Relaxed crystal structures

Ru2VGa (Fm-3m), relaxed in PBEsol:
{"group": "Fm-3m", "cell": {"a": 5.948}, "sites": [["Ru", "8c", 0.25, 0.25, 0.25], ["V", "4a", 0, 0, 0], ["Ga", "4b", 0.5, 0.5, 0.5]]}
